Relaxed point defects in LiLa2TaO6 (P21/c)

Each is one defect in a periodic cell, named by the atoms that it adds and removes. Nearby atoms may have rearranged, and its site needn't be the most stable one. Unless it was free, the lattice is the bulk crystal's, which may come from another functional.

O in place of one La atom (La15Li8O49Ta8, charge -3), loosely relaxed in r2SCAN:
80
Lattice="-11.25 0 0.0057 -5.5769 5.7741 7.9642 5.5769 5.7741 -7.9642" pbc="T T T"
La -2.8 5.436 -5.972
La 2.78 5.463 -5.922
O 0.43 5.935 -5.947
O -5.112 5.977 -5.931
O -7.198 6.993 -4.532
O -1.14 4.136 -4.362
O -6.733 4.195 -4.383
O -1.679 6.826 -4.363
Li -2.845 8.586 -4.061
Li -2.857 2.955 -4.001
Ta -5.734 5.846 -3.975
Li -8.452 2.906 -3.898
O 1.494 4.572 -3.868
Ta 0.041 5.791 -3.939
Li -8.495 8.442 -3.926
O -4.038 4.716 -3.733
O -4.578 7.508 -3.658
O 0.916 7.52 -3.739
O -0.557 5.604 -2.077
O -5.901 5.719 -2.088
La -2.946 6.077 -2.096
La -0.019 3.181 -2.047
La -5.563 3.288 -1.979
La -5.614 8.913 -2.02
La 0.114 8.966 -2.003
O -7.729 2.465 -1.932
O -2.355 2.737 -1.908
O -2.22 8.466 -1.934
O -7.956 8.66 -1.936
O -9.201 4.423 -1.282
O -4.479 1.813 -0.376
O -10.079 1.887 -0.378
O -3.844 4.565 -0.427
O -4.39 7.581 -0.44
O -9.491 10.327 -0.361
O -3.842 10.299 -0.436
O -10.142 7.684 -0.266
Ta -8.419 2.936 -0.09
Li -5.702 5.89 -0.105
Li 0.014 5.954 -0.09
Ta -8.416 8.55 -0.068
Ta -2.854 2.888 0.038
Ta -2.776 8.65 -0.031
Li -11.235 11.507 0.035
O -9.718 4.621 0.093
O -6.832 4.04 0.316
O -1.819 1.227 0.373
O -7.418 1.252 0.372
O -1.257 3.976 0.426
O -1.731 7.018 0.419
O -6.834 9.775 0.353
O -1.196 9.779 0.373
O -7.274 7.095 0.511
La -11.177 2.602 1.924
O -8.794 3.014 1.918
O -3.436 3.088 1.902
O -8.919 8.827 1.905
O -3.307 8.816 1.868
La -5.78 2.519 1.965
La -8.282 5.49 2.05
La -2.722 5.472 1.998
La -11.22 8.434 1.974
La -5.671 8.498 2.003
O -10.615 6.054 2.096
O -5.042 6.059 2.098
O -12.207 4.166 3.508
O -6.612 4.187 3.535
O -12.798 6.865 3.567
O -7.17 6.934 3.668
Ta -11.185 5.802 3.963
Ta -5.548 5.82 3.991
O -9.534 4.729 4.306
O -3.963 4.711 4.355
O -4.496 7.438 4.449
O -10.168 7.463 4.437
O -11.667 5.527 5.881
O -6.114 5.599 5.9
La -14.002 5.966 6.04
La -8.456 6.093 5.965
Li -11.204 5.762 7.944

O in place of one La atom (La15Li8O49Ta8, charge -2, atomic moments summing to 0.9 μB), loosely relaxed in r2SCAN:
80
Lattice="-11.25 0 0.0057 -5.5769 5.7741 7.9642 5.5769 5.7741 -7.9642" pbc="T T T"
La -2.813 5.385 -5.92
La 2.795 5.453 -5.912
O -5.113 5.966 -5.921
O 0.461 5.965 -5.945
O -7.198 6.982 -4.51
O -1.146 4.14 -4.383
O -6.731 4.181 -4.371
O -1.677 6.843 -4.383
Ta -5.732 5.836 -3.964
Ta 0.03 5.802 -3.959
O 1.469 4.558 -3.861
Li -8.475 8.472 -3.924
O -4.036 4.695 -3.721
O 0.912 7.534 -3.749
O -4.574 7.492 -3.648
La -0.037 3.175 -2.104
O -0.559 5.614 -2.093
O -5.902 5.692 -2.076
La -2.948 6.087 -2.1
La -5.543 3.27 -1.997
La -5.617 8.913 -2.017
La 0.089 8.954 -2.002
O -7.761 2.451 -1.901
O -2.341 2.711 -1.931
O -2.249 8.494 -1.934
O -7.968 8.72 -1.93
O -9.164 4.49 -1.221
O -4.461 1.828 -0.365
O -10.09 2.022 -0.362
O -3.833 4.556 -0.429
O -4.403 7.583 -0.427
O -3.86 10.307 -0.402
O -10.161 7.699 -0.263
O -9.494 10.349 -0.348
O -9.682 4.929 -0.058
Li -5.701 5.882 -0.1
Li -0.116 5.987 -0.118
Ta -8.429 8.559 -0.062
Ta -8.318 2.801 -0.03
Ta -2.82 2.892 0.006
Ta -2.788 8.656 -0.024
Li -5.585 11.508 0.013
Li -11.257 11.455 0.057
O -6.841 4.027 0.337
O -7.388 1.222 0.43
O -1.798 1.228 0.382
O -1.205 3.982 0.356
O -1.745 7.013 0.397
O -6.846 9.776 0.378
O -1.205 9.781 0.376
O -7.29 7.092 0.488
La -11.243 2.57 1.926
O -8.893 3.106 1.867
O -3.349 3.097 1.898
O -8.928 8.795 1.914
O -3.301 8.791 1.881
La -5.665 2.566 2.009
La -2.732 5.49 1.991
La -11.237 8.423 1.978
La -5.67 8.477 1.987
La -8.275 5.5 2.062
O -10.616 6.025 2.085
O -5.062 6.024 2.086
O -12.22 4.159 3.523
O -6.636 4.181 3.539
O -12.791 6.866 3.564
O -7.165 6.931 3.672
Li -8.427 2.869 3.938
Ta -11.18 5.786 3.952
Ta -5.553 5.811 3.992
Li -14.038 8.633 4.017
Li -8.432 8.665 3.966
O -9.534 4.714 4.312
O -3.976 4.677 4.331
O -10.157 7.447 4.428
O -4.482 7.41 4.439
O -11.662 5.536 5.883
O -6.106 5.592 5.901
La -13.992 5.881 5.991
La -8.46 6.07 5.983

O in place of one Ta atom (La16Li8O49Ta7, charge -3), loosely relaxed in r2SCAN:
80
Lattice="-11.25 0 0.0057 -5.5769 5.7741 7.9642 5.5769 5.7741 -7.9642" pbc="T T T"
O -5.507 6.033 -6.089
O 0.749 5.949 -5.871
La 3.311 5.325 -5.721
La -3.35 5.662 -5.602
O -6.735 3.679 -4.493
O -1.507 6.823 -4.429
O -0.871 4.031 -4.311
Ta 0.089 5.725 -4.064
Li -2.687 2.966 -3.976
O -7.144 7.173 -3.996
O -4.284 7.533 -3.71
O 1.74 4.721 -3.551
O -3.794 4.579 -3.546
O 1.064 7.43 -3.504
O -6.639 5.932 -3.401
La -5.49 3.456 -2.371
La -5.559 8.696 -2.204
O -0.456 5.6 -2.082
La -2.887 6.11 -2.1
La 0.057 3.214 -1.964
O -6.21 6.133 -2.009
O -7.838 2.662 -1.938
O -2.25 2.65 -1.935
La -8.679 6.189 -1.852
O -2.221 8.507 -1.922
O -8.015 8.637 -1.861
La 0.061 8.958 -1.941
O -4.527 1.891 -0.54
O -3.87 4.572 -0.478
O -3.913 10.232 -0.55
O -10.008 1.797 -0.42
O -9.5 4.519 -0.387
O -4.407 7.513 -0.409
O -9.541 10.379 -0.364
O -10.036 7.622 -0.316
Ta -8.36 2.86 -0.062
Ta -2.879 2.841 -0.047
Li -0.091 5.679 -0.001
Ta -2.847 8.68 -0.029
Li -5.605 11.383 -0.026
Li -5.471 5.669 0.146
Ta -8.384 8.828 0.071
O -1.97 1.155 0.347
O -6.823 4.059 0.325
O -1.226 3.92 0.353
O -1.773 6.995 0.395
O -1.213 9.729 0.362
O -6.746 9.768 0.366
O -7.392 1.238 0.45
O -7.44 7.085 0.47
La -5.713 2.491 1.89
O -8.882 3.051 1.874
O -3.406 3.078 1.859
La -2.7 5.416 1.939
La -11.264 8.251 1.921
La -5.662 8.354 1.946
O -3.372 8.861 1.862
La -8.385 5.434 1.992
O -10.769 5.844 2.042
O -8.953 8.976 1.959
La -11.209 2.527 2.056
O -5.021 5.969 2.066
O -6.619 4.122 3.487
O -12.298 4.046 3.565
O -7.201 6.854 3.563
O -12.918 6.704 3.652
Li -8.369 2.944 3.983
Ta -11.253 5.706 3.998
Ta -5.599 5.765 3.974
Li -13.966 8.537 4.009
Li -2.905 2.996 4.125
O -9.573 4.682 4.267
O -10.219 7.367 4.335
O -4.004 4.656 4.393
O -4.543 7.388 4.421
O -11.723 5.456 5.875
O -6.176 5.574 5.862
La -14.038 6.026 5.983
La -8.53 6.068 5.957
Li -5.613 5.806 7.902

O in place of one Ta atom (La16Li8O49Ta7, charge +2, atomic moments summing to 0.9 μB), loosely relaxed in r2SCAN:
80
Lattice="-11.25 0 0.0057 -5.5769 5.7741 7.9642 5.5769 5.7741 -7.9642" pbc="T T T"
La -2.637 5.386 -6.019
La 2.773 5.523 -5.985
O 0.436 6.016 -5.909
O -5.093 4.69 -4.879
O -1.09 4.147 -4.48
O -7.494 7.05 -4.48
O -6.367 4.156 -4.409
O -1.714 6.846 -4.344
Ta -0.052 5.803 -3.979
O -4.045 4.5 -3.85
O 1.591 4.71 -3.666
O -4.715 7.404 -3.483
O 0.985 7.419 -3.531
O -5.737 6.39 -3.377
O -0.624 5.541 -2.105
La -8.475 6.115 -2.112
La -2.93 6.094 -2.053
O -7.908 2.691 -1.953
La -5.589 3.193 -2.033
La 0.055 3.166 -2.001
O -5.929 5.949 -2.034
La 0.031 8.962 -1.971
O -2.283 2.721 -1.933
O -7.925 8.533 -1.927
O -2.338 8.474 -1.929
La -5.59 9.058 -1.819
O -9.5 4.517 -0.528
O -3.866 4.539 -0.482
O -10.054 1.731 -0.359
O -4.411 1.796 -0.416
O -10.026 7.518 -0.415
O -3.845 10.333 -0.38
O -4.407 7.609 -0.263
O -9.486 10.303 -0.297
Li -0.004 5.7 -0.065
Li -5.6 0.129 -0.014
Ta -8.474 2.892 -0.016
Ta -2.805 2.902 -0.03
Ta -8.432 8.611 -0.01
Ta -2.774 8.679 0.009
Li -5.549 5.826 0.107
O -6.839 4.004 0.288
O -7.331 6.983 0.313
O -7.385 1.256 0.419
O -1.702 1.263 0.439
O -1.196 3.989 0.404
O -1.729 7.017 0.359
O -6.811 9.755 0.376
O -1.157 9.781 0.352
La -5.674 2.642 1.936
O -9.013 3.099 1.876
O -3.361 3.095 1.87
La -8.353 5.526 1.933
La -11.248 8.252 1.87
O -8.87 8.663 1.895
O -3.238 8.857 1.943
La -2.732 5.496 1.978
La -5.627 8.358 1.977
La -11.418 2.628 2.08
O -10.688 5.901 2.07
O -5.093 5.912 2.053
O -12.362 4.183 3.533
O -6.689 4.128 3.551
O -12.805 6.911 3.569
O -7.217 6.859 3.593
Li -8.392 8.522 3.876
Li -2.91 8.472 3.935
Li -8.286 3.029 3.964
Li -2.817 2.988 4.011
Ta -11.233 5.771 3.986
Ta -5.61 5.759 3.962
O -4.548 7.412 4.344
O -9.685 4.597 4.396
O -4.025 4.661 4.381
O -10.141 7.37 4.412
O -11.77 5.623 5.902
O -6.142 5.604 5.873
La -8.486 6.071 5.919
La -14.097 6.039 5.993
Li -5.708 5.862 7.716
